Monoclinic MgCd2BiClI2 from first principles

This crystal was modelled from Zn3AsClI2 (Pm; itself a constructed crystal) by replacing 33.3% of the Zn by Mg in an ordered pattern, then replacing Zn by Cd, then replacing As by Bi.

Method
r2SCAN: meta-GGA DFT (our DFT code), gave the structure
HSE06: hybrid DFT (VASP), relaxed for itself
PBEsol: plane-wave DFT (our DFT code), relaxed for itself

Computing times, on virtual CPUs of a shared AMD EPYC server
Method | k-points | One run
r2SCAN (our DFT code) | 4×6×4 | 1.7 min on 1 CPU
PBEsol (our DFT code) | 4×6×4 | 70 s on 1 CPU
r2SCAN+SOC (our DFT code) | 4×6×4 | 2.5 min on 2 CPUs
DD-r2SCANH (VASP) | 2×4×2 | not given
HSE06 (VASP) | 2×4×2 | not given
One run is the wall time to compute the 7-atom cell from scratch, at fixed geometry with those k-points, plus any analysis of its bands, orbitals and charges, which differs between methods. One run of DD-r2SCANH (VASP) leaves out the run for its permittivity. Semilocal runs correct the energies, forces and stresses of HSE06 (VASP) for a coarse k-mesh, and a single run's time leaves them out.

Spin-orbit coupling is left out of the properties listed below, though the crystal holds Bi and I. The formation energy's elemental references include the I2 molecule. The HSE06 k-mesh is coarse, which can put its gap about 0.05 eV off.

Properties
Property | r2SCAN | HSE06 | PBEsol
Band gap (eV) | 0.43 | 0.66 | 0.02
Formation energy (eV/atom) | −0.789 | −0.729 | −0.645
Volume per atom (Å³) | 39.25 | 39.78 | 38.06
Bulk modulus (GPa) | n/a | n/a | 15

In r2SCAN the valence edge is mainly Bi p; the conduction edge is mainly Cd s and Mg s. The hybrid DD-r2SCANH in the program VASP disagrees on the band gap, giving 1.17 eV. Local-orbital PBEsol in the program CP2K has no result, as it failed a test of convergence. Local-orbital LDA in the program SIESTA has no result, as its relaxation didn't settle in 14 steps.

Stability
At 0 K, PBEsol finds no imaginary vibration at the zone centre.

Structure
The crystal is monoclinic (Pm). Its primitive cell in JSON:
{"lattice_angstrom": [[7.5662, 0.0, -0.1026], [0.0, 4.6401, 0.0], [-0.1631, 0.0, 7.8281]], "species": ["Cl", "Mg", "Cd", "Cd", "Bi", "I", "I"], "fractional": [[0.1775, 0.5, 0.0661], [0.0467, 0.0, 0.0], [0.7082, 0.0, 0.4942], [0.5408, 0.5, 0.0251], [0.7073, 0.0, 0.1377], [0.0567, 0.0, 0.6515], [0.5241, 0.5, 0.6403]]}